Relaxed surfaces of NbRhGe (F-43m)

Miller indices refer to the conventional cell with roughly a = 5.9 Å. A slab's termination, or an adsorbate's site, needn't be the most stable one. Unless it was free, the lattice is the bulk crystal's, which may come from another functional.

A (111) slab (5 Ge, 5 Nb and 5 Rh atoms), relaxed in r2SCAN with the first 7 atoms held:
15
Lattice="4.1999 0 0 -2.1 3.6372 0 0 0 30.2115" pbc="T T F"
Rh 0 0 11.677
Ge 0 2.425 12.534
Nb 0 0 14.248
Rh 0 2.425 15.106
Ge 2.1 1.212 15.963
Nb 0 2.425 17.678
Rh 2.1 1.212 18.535
Nb 0 2.425 7.497
Rh 2.1 1.212 8.243
Ge 0 0 9.082
Nb 2.1 1.212 10.835
Ge 0 0 19.38
Nb 2.1 1.212 21.138
Rh 0 0 21.909
Ge 0 2.425 22.516

A (110) slab (7 Ge, 7 Nb and 7 Rh atoms), relaxed in r2SCAN:
21
Lattice="4.1999 0 0 0 5.9396 0 0 0 27.3798" pbc="T T F"
Ge 0 5.824 7.288
Rh 2.1 1.541 7.48
Nb 0 3.046 7.469
Nb 2.1 0.028 9.428
Ge 2.1 2.98 9.502
Rh 0 4.416 9.502
Rh 2.1 1.489 11.586
Nb 0 2.959 11.606
Ge 0 5.93 11.578
Nb 2.1 0.003 13.69
Ge 2.1 2.968 13.69
Rh 0 4.451 13.69
Rh 2.1 1.489 15.794
Nb 0 2.959 15.773
Ge 0 5.93 15.802
Ge 2.1 2.98 17.878
Rh 0 4.416 17.878
Nb 2.1 0.028 17.952
Rh 2.1 1.541 19.9
Nb 0 3.046 19.91
Ge 0 5.824 20.092

A (110) slab (7 Ge, 7 Nb and 7 Rh atoms), relaxed in r2SCAN:
21
Lattice="4.1999 0 0 0 5.9396 0 0 0 27.3798" pbc="T T F"
Ge 0 5.891 7.338
Rh 2.1 1.545 7.48
Nb 0 3.042 7.463
Nb 2.1 0.012 9.435
Ge 2.1 2.969 9.505
Rh 0 4.411 9.498
Rh 2.1 1.48 11.586
Nb 0 2.951 11.604
Ge 0 5.927 11.581
Ge 2.1 2.959 13.69
Rh 0 4.442 13.69
Nb 2.1 5.932 13.69
Rh 2.1 1.48 15.794
Nb 0 2.951 15.776
Ge 0 5.927 15.798
Nb 2.1 0.012 17.945
Ge 2.1 2.969 17.875
Rh 0 4.411 17.882
Rh 2.1 1.545 19.9
Nb 0 3.042 19.916
Ge 0 5.891 20.042

A (331) slab (20 Ge, 20 Nb and 20 Rh atoms), relaxed in r2SCAN with the first 22 atoms held:
60
Lattice="8.3998 0 0 2.1 9.1535 0 0 0 28.4063" pbc="T T F"
Rh 2.1 2.409 11.819
Rh 6.3 2.409 11.819
Ge 4.2 0.964 12.159
Ge 8.4 0.964 12.159
Nb 2.1 7.226 12.841
Nb 6.3 7.226 12.841
Rh 4.2 5.781 13.181
Rh 8.4 5.781 13.181
Ge 2.1 4.336 13.522
Ge 6.3 4.336 13.522
Nb 2.1 1.445 14.203
Nb 6.3 1.445 14.203
Rh 0 0 14.544
Rh 4.2 0 14.544
Ge 4.2 7.708 14.884
Ge 8.4 7.708 14.884
Nb 4.2 4.818 15.566
Nb 8.4 4.818 15.566
Rh 2.1 3.372 15.906
Rh 6.3 3.372 15.906
Ge 4.2 1.927 16.247
Ge 8.4 1.927 16.247
Rh 1.947 1.178 7.879
Rh 6.45 1.168 7.892
Ge 2.096 8.825 7.95
Ge 6.303 8.996 7.941
Nb 2.161 6.246 8.79
Nb 6.271 6.34 8.763
Rh 8.389 4.926 9.142
Ge 1.965 3.391 9.192
Ge 6.435 3.393 9.185
Rh 4.235 4.85 9.158
Nb 4.205 2.069 9.477
Nb 1.986 0.406 10.082
Nb 6.425 0.399 10.096
Rh 6.3 8.205 10.439
Rh 2.111 8.067 10.508
Ge 4.242 6.724 10.794
Ge 8.37 6.735 10.802
Nb 8.395 3.847 11.415
Nb 4.207 3.887 11.528
Nb 6.297 8.234 16.862
Nb 2.099 8.178 16.955
Rh 4.217 6.747 17.298
Rh 8.377 6.748 17.299
Ge 2.093 5.317 17.557
Ge 6.299 5.274 17.556
Nb 2.116 2.343 18.313
Nb 6.285 2.371 18.358
Rh 8.395 0.986 18.611
Rh 4.21 0.95 18.666
Ge 4.07 8.694 19.135
Ge 8.53 8.7 19.14
Nb 6.305 7.398 19.388
Nb 4.12 5.866 19.699
Nb 8.472 5.878 19.716
Rh 2.097 4.36 19.82
Rh 6.293 4.451 19.874
Ge 4.204 3.08 20.094
Ge 8.39 3.098 20.065

A (331) slab (20 Ge, 20 Nb and 20 Rh atoms), relaxed in r2SCAN with the first 22 atoms held:
60
Lattice="8.3998 0 0 2.1 9.1535 0 0 0 28.4063" pbc="T T F"
Rh 2.1 2.409 11.819
Rh 6.3 2.409 11.819
Ge 4.2 0.964 12.159
Ge 8.4 0.964 12.159
Nb 2.1 7.226 12.841
Nb 6.3 7.226 12.841
Rh 4.2 5.781 13.181
Rh 8.4 5.781 13.181
Ge 2.1 4.336 13.522
Ge 6.3 4.336 13.522
Nb 2.1 1.445 14.203
Nb 6.3 1.445 14.203
Rh 0 0 14.544
Rh 4.2 0 14.544
Ge 4.2 7.708 14.884
Ge 8.4 7.708 14.884
Nb 4.2 4.818 15.566
Nb 8.4 4.818 15.566
Rh 2.1 3.372 15.906
Rh 6.3 3.372 15.906
Ge 4.2 1.927 16.247
Ge 8.4 1.927 16.247
Rh 1.913 1.195 7.891
Rh 6.485 1.173 7.895
Ge 2.107 8.766 7.894
Ge 6.296 8.993 7.924
Nb 2.135 6.247 8.811
Nb 6.272 6.341 8.765
Rh 8.379 4.911 9.146
Ge 1.996 3.406 9.235
Ge 6.402 3.401 9.22
Rh 4.228 4.851 9.162
Nb 4.202 2.014 9.483
Nb 1.97 0.409 10.076
Nb 6.432 0.403 10.084
Rh 6.298 8.207 10.431
Rh 2.106 8.062 10.511
Ge 4.243 6.728 10.792
Ge 8.361 6.731 10.801
Nb 8.397 3.84 11.417
Nb 4.203 3.894 11.515
Nb 6.299 8.237 16.863
Nb 2.099 8.183 16.956
Rh 4.219 6.749 17.298
Rh 8.379 6.751 17.299
Ge 2.098 5.316 17.556
Ge 6.3 5.281 17.552
Nb 2.116 2.346 18.311
Nb 6.285 2.376 18.355
Rh 8.397 0.988 18.611
Rh 4.205 0.958 18.663
Ge 4.082 8.708 19.12
Ge 8.516 8.712 19.124
Nb 6.303 7.396 19.41
Nb 4.119 5.876 19.697
Nb 8.48 5.882 19.702
Rh 2.103 4.361 19.827
Rh 6.294 4.46 19.868
Ge 4.21 3.086 20.083
Ge 8.387 3.103 20.062

A (100) slab (10 Ge, 10 Nb and 10 Rh atoms), relaxed in r2SCAN:
30
Lattice="5.9396 0 0 0 5.9396 0 0 0 29.629" pbc="T T F"
Rh 1.485 4.455 7.638
Ge 5.868 0.072 8.804
Ge 3.042 2.898 8.804
Nb 3.021 0.051 8.911
Nb 5.889 2.919 8.911
Rh 1.485 1.485 10.386
Rh 4.455 4.455 10.386
Ge 2.972 0.002 11.847
Nb 5.936 0.004 11.842
Nb 2.974 2.966 11.842
Ge 5.937 2.967 11.847
Rh 4.455 1.485 13.325
Rh 1.485 4.455 13.325
Ge 0 0 14.814
Nb 2.967 0 14.814
Nb 0.003 2.97 14.814
Ge 2.97 2.97 14.814
Rh 1.485 1.485 16.304
Rh 4.455 4.455 16.304
Nb 2.974 2.974 17.787
Ge 5.937 2.972 17.782
Ge 2.972 5.937 17.782
Nb 5.936 5.936 17.787
Rh 4.455 1.485 19.243
Rh 1.485 4.455 19.243
Nb 5.889 3.021 20.718
Nb 3.021 5.889 20.718
Ge 3.042 3.042 20.825
Ge 5.868 5.868 20.825
Rh 1.485 1.485 21.991

A (311) slab (9 Ge, 9 Nb and 9 Rh atoms), relaxed in r2SCAN with the first 12 atoms held:
27
Lattice="4.1999 0 0 -2.1 6.9648 0 0 0 30.4499" pbc="T T F"
Ge 0 3.799 11.867
Rh 0 1.266 12.315
Nb 2.1 5.698 12.763
Ge 2.1 0.633 13.658
Rh 0 5.065 14.106
Nb 0 2.533 14.553
Ge 2.1 4.432 15.449
Rh 2.1 1.899 15.897
Nb 0 6.332 16.344
Ge 0 1.266 17.24
Rh 2.1 5.698 17.687
Nb 2.1 3.166 18.135
Nb 0 1.623 7.904
Ge 2.1 3.25 8.3
Rh 2.1 0.524 8.742
Nb 0 4.918 9.111
Ge 2.1 6.913 10.077
Rh 2.1 4.438 10.566
Nb 2.1 1.893 10.964
Ge 0 5.053 19.018
Rh 0 2.526 19.469
Nb 2.1 6.963 19.945
Ge 2.1 1.778 20.786
Rh 0 6.221 21.239
Nb 0 3.729 21.716
Ge 2.1 5.491 22.434
Rh 2.1 3.05 22.893

A (210) slab (20 Ge, 20 Nb and 20 Rh atoms), relaxed in r2SCAN:
60
Lattice="5.9396 0 0 0 13.2813 0 0 0 28.0613" pbc="T T F"
Ge 2.348 11.01 7.769
Rh 4.572 1.988 8.174
Rh 1.529 8.781 8.17
Ge 2.883 6.739 8.507
Ge 0.101 13.183 8.637
Nb 3.004 0.072 8.741
Nb 5.88 6.751 8.665
Nb 4.307 4.677 9.098
Rh 1.391 4.714 9.368
Rh 4.344 11.374 9.456
Nb 0.024 2.567 10.049
Ge 2.86 2.65 9.977
Nb 2.946 9.301 10.049
Ge 5.868 9.386 9.997
Rh 4.437 7.287 10.665
Rh 1.524 0.64 10.765
Nb 2.872 5.337 11.366
Ge 5.906 5.326 11.365
Ge 2.942 11.942 11.417
Nb 5.92 11.952 11.36
Rh 4.422 3.342 11.978
Rh 1.443 9.958 12.053
Nb 2.972 1.337 12.711
Ge 5.915 1.326 12.705
Ge 2.926 7.961 12.685
Nb 5.882 7.983 12.687
Rh 1.411 5.99 13.391
Rh 4.433 12.614 13.383
Ge 2.938 3.989 14.011
Nb 5.902 3.981 14.023
Nb 2.933 10.628 14.039
Ge 5.908 10.621 14.05
Rh 1.463 1.995 14.678
Rh 4.381 8.62 14.67
Ge 2.946 0.002 15.357
Nb 2.913 6.626 15.375
Ge 5.896 6.648 15.376
Nb 0.003 13.272 15.351
Rh 4.413 4.651 16.008
Rh 1.452 11.267 16.083
Ge 5.911 2.668 16.644
Nb 2.95 2.658 16.701
Ge 2.936 9.283 16.696
Nb 5.842 9.272 16.695
Rh 4.493 0.688 17.296
Rh 1.467 7.323 17.397
Nb 5.916 5.308 18.012
Nb 2.994 12.043 18.013
Ge 2.899 5.224 18.064
Ge 5.83 11.959 18.085
Rh 1.374 3.235 18.605
Rh 4.361 9.895 18.693
Nb 1.337 9.932 18.963
Nb 0.034 1.256 19.32
Ge 3.071 1.427 19.424
Nb 2.91 7.859 19.396
Ge 5.853 7.87 19.554
Rh 4.499 5.828 19.892
Rh 1.602 12.621 19.888
Ge 5.318 3.599 20.293
